Relaxed surfaces of RuIr2 (P-3m1)

Miller indices refer to the conventional cell with roughly a = 2.7 Å, c = 6.7 Å. A slab's termination, or an adsorbate's site, needn't be the most stable one. Unless it was free, the lattice is the bulk crystal's, which may come from another functional.

A (0001) slab with Ir2 beyond the crystal's formula (Ir4Ru), relaxed in r2SCAN:
5
Lattice="2.7012 0 0 -1.3506 2.3393 0 0 0 23.3363" pbc="T T F"
Ir 0 1.56 7.282
Ir 1.351 0.78 9.489
Ru 0 0 11.668
Ir 0 1.56 13.848
Ir 1.351 0.78 16.054

A (0001) slab with Ir4 beyond the crystal's formula (Ir6Ru), relaxed in r2SCAN:
7
Lattice="2.7012 0 0 -1.3506 2.3393 0 0 0 27.6891" pbc="T T F"
Ir 0 0 7.237
Ir 0 1.56 9.413
Ir 1.351 0.78 11.658
Ru 0 0 13.845
Ir 0 1.56 16.031
Ir 1.351 0.78 18.276
Ir 0 0 20.453
